Relaxed structures: I-42d AgInSe2(110) on P-4m2 InGaAs2(100) [zincblende (110)]

1 cell of AgInSe2(110) on 2 of InGaAs2(100), with [1-11] along [011]; the film is strained by +0.7% and −4.7% in the plane and +1.7% along its normal. The learned potential PET-MAD placed the film on the substrate, for up to three pairs of terminations. DFT then relaxed up to 6 Å on each side of the interface, with the rest of the substrate held and the rest of the film rigid, and the same atoms of each slab alone.

The interface (11 Ag, 24 As, 12 Ga, 23 In and 22 Se atoms), relaxed in r2SCAN+rVV10:
92
Lattice="4.1287 5.929 0 -4.1287 5.929 0 0 0 61.44" pbc="T T F"
As -2.07 4.101 6.978
As 2.059 4.101 6.978
In -0.006 5.509 7.616
In -0.006 11.438 7.616
As 0 1.605 9.224
Ga -2.063 2.978 9.178
Ga 2.066 2.978 9.178
As 0 7.534 9.224
As -2.064 4.307 11.293
As 2.065 4.307 11.293
In 0.001 5.923 11.316
In 0.001 11.852 11.316
As 0 1.602 13.366
Ga -2.064 2.964 13.366
Ga 2.064 2.964 13.366
As 0 7.531 13.366
In 0 0 15.43
As -2.064 4.327 15.43
As 2.064 4.327 15.43
In 0 5.929 15.43
As 0 1.602 17.494
Ga -2.064 2.964 17.494
Ga 2.064 2.964 17.494
As 0 7.531 17.494
In 0 0 19.559
As -2.064 4.327 19.559
As 2.064 4.327 19.559
In 0 5.929 19.559
As 0 1.602 21.623
Ga -2.064 2.964 21.623
Ga 2.064 2.964 21.623
As 0 7.531 21.623
In 0 0 23.687
As -2.064 4.327 23.687
As 2.064 4.327 23.687
In 0 5.929 23.687
Ga 2.062 2.961 25.749
Ga 2.05 8.889 25.736
As -0.01 1.599 25.759
As -0.006 7.522 25.76
As -2.058 4.344 27.773
As 2.034 4.336 27.813
In 4.117 5.915 27.82
In -0.014 5.973 27.873
Ga -2.007 8.785 29.78
Ga 1.957 8.86 29.773
As -0.041 1.618 29.89
As -0.001 7.446 30.006
Se -2.066 4.255 31.831
Se 2.052 4.246 31.907
In 0.045 11.788 31.869
Ag -0.028 5.891 31.982
Se -0.038 1.22 34.125
Ag -2.035 2.934 34.054
In -2.085 8.668 34.099
Se 0.035 7.21 34.232
Se 2.036 4.19 36.257
Se -2.085 4.206 36.359
In -0.023 5.753 36.364
Ag -0.033 11.734 36.371
Se -0.023 7.199 38.509
In 2.046 8.741 38.543
Ag -2.09 8.806 38.55
Se -0.018 1.263 38.569
Se -2.083 4.228 40.716
Ag -0.022 5.836 40.739
In -0.015 11.709 40.745
Se 2.046 4.235 40.78
Se -0.023 1.27 42.916
In -2.083 8.741 42.949
Se -0.018 7.192 42.976
Ag 2.039 8.806 42.956
Se 2.046 4.228 45.123
Ag -0.022 11.765 45.146
Se -2.083 4.235 45.187
In -0.015 5.78 45.152
Se -0.023 7.199 47.323
Se -0.018 1.263 47.383
In 2.046 8.741 47.356
Ag -2.09 8.806 47.363
Ag -0.032 5.814 49.528
In -0.049 11.701 49.538
Se -2.109 4.212 49.572
Se 2.049 4.193 49.597
Se -0.106 1.421 51.596
Se 0.17 7.211 51.743
In -1.984 8.625 51.737
Ag -2.084 3.254 52.062
Ag 0.158 11.326 53.22
In -0.128 5.216 53.334
Se 2.08 4.067 53.918
Se -2.094 4.215 54.476

The strained slab of I-42d AgInSe2(110) alone (11 Ag, 11 In and 22 Se atoms), relaxed in r2SCAN+rVV10:
44
Lattice="4.1287 5.929 0 -4.1287 5.929 0 0 0 38.4" pbc="T T F"
Se -2.103 4.257 7.653
Se 1.994 4.091 8.231
In 0.067 11.188 8.801
Ag -0.214 5.378 8.934
Ag -2.099 3.264 10.045
Se -0.221 1.312 10.409
In -2.182 8.652 10.415
Se 0.056 7.344 10.539
Se -2.054 4.205 12.566
Se 2.041 4.208 12.561
In 0.005 5.783 12.612
Ag 0.004 11.745 12.61
Se -0.035 1.277 14.823
Se -0.04 7.213 14.763
Ag -2.106 8.82 14.803
In 2.029 8.754 14.796
Se -2.099 4.242 16.97
Se 2.029 4.249 17.034
Ag -0.039 5.849 16.993
In -0.032 11.723 16.999
Se -0.04 1.284 19.17
Se -0.035 7.206 19.23
In -2.1 8.754 19.203
Ag 2.022 8.82 19.21
Se -2.099 4.249 21.441
Se 2.029 4.242 21.377
In -0.032 5.793 21.406
Ag -0.039 11.778 21.4
Se -0.035 1.277 23.636
Se -0.04 7.213 23.576
Ag -2.106 8.82 23.617
In 2.029 8.754 23.61
Se -2.126 4.226 25.826
Ag -0.048 5.828 25.782
In -0.066 11.715 25.791
Se 2.032 4.207 25.851
Se -0.122 1.434 27.85
Se 0.153 7.224 27.997
In -2 8.639 27.99
Ag -2.101 3.268 28.316
Ag 0.141 11.34 29.473
In -0.145 5.229 29.587
Se 2.064 4.081 30.172
Se -2.111 4.229 30.73

The interface (11 Ag, 24 As, 12 Ga, 23 In and 22 Se atoms), relaxed in r2SCAN+rVV10:
92
Lattice="4.1287 5.929 0 -4.1287 5.929 0 0 0 61.44" pbc="T T F"
As -0.004 1.472 6.859
As -0.004 7.401 6.859
Ga -2.068 8.5 7.628
Ga 2.061 8.5 7.628
In 0.001 0.029 9.094
In 0.001 5.958 9.094
As -2.065 4.346 9.288
As 2.063 4.346 9.288
As 0.002 1.565 11.264
As 0.002 7.494 11.264
Ga -2.063 8.873 11.33
Ga 2.066 8.873 11.33
In 0 0 13.366
As -2.064 4.327 13.366
As 2.064 4.327 13.366
In 0 5.929 13.366
As 0 1.602 15.43
Ga -2.064 2.964 15.43
Ga 2.064 2.964 15.43
As 0 7.531 15.43
In 0 0 17.494
As -2.064 4.327 17.494
As 2.064 4.327 17.494
In 0 5.929 17.494
As 0 1.602 19.559
Ga -2.064 2.964 19.559
Ga 2.064 2.964 19.559
As 0 7.531 19.559
In 0 0 21.623
As -2.064 4.327 21.623
As 2.064 4.327 21.623
In 0 5.929 21.623
As 0 1.602 23.687
Ga -2.064 2.964 23.687
Ga 2.064 2.964 23.687
As 0 7.531 23.687
As -2.068 4.344 25.731
As 2.059 4.346 25.718
In -0.006 0.018 25.768
In -0.002 5.951 25.774
As 0.011 1.621 27.837
Ga 2.056 3.026 27.791
As -0.018 7.556 27.849
Ga 2.064 8.883 27.764
As -2.083 4.351 29.796
In 0.064 5.837 29.816
In 4.053 5.886 29.844
As 2.076 4.252 29.871
Ag 1.941 2.841 31.942
In 2.147 8.771 31.921
Se -0.012 7.236 32.117
Se -0.046 1.175 32.156
Se -2.112 4.232 34.125
In 0.009 5.684 34.249
Se 2.055 4.118 34.263
Ag -0.076 11.71 34.437
Se -0.003 7.137 36.394
Ag 1.961 8.874 36.376
Se -0.083 1.312 36.546
In -2.076 8.683 36.466
Se 2.038 4.2 38.614
In -0.022 11.67 38.647
Se -2.086 4.193 38.674
Ag -0.028 5.807 38.654
Se -0.021 1.228 40.821
Ag -2.089 8.765 40.844
Se -0.021 7.164 40.885
In 2.046 8.709 40.85
Se -2.09 4.2 43.021
Se 2.043 4.193 43.081
In -0.021 5.741 43.054
Ag -0.028 11.736 43.061
Se -0.021 7.157 45.228
Se -0.021 1.235 45.292
In -2.083 8.709 45.257
Ag 2.039 8.765 45.251
Se 2.038 4.2 47.428
Se -2.086 4.193 47.487
Ag -0.028 5.807 47.468
In -0.022 11.67 47.461
Ag -2.099 8.743 49.633
In 2.012 8.701 49.643
Se -0.047 1.212 49.677
Se -0.018 7.123 49.702
Se -2.173 4.35 51.701
Se 2.232 4.211 51.848
In 0.078 5.625 51.841
Ag -0.023 0.255 52.167
Ag 2.219 8.327 53.324
In -2.195 8.145 53.438
Se 0.013 6.997 54.023
Se -0.033 1.216 54.581
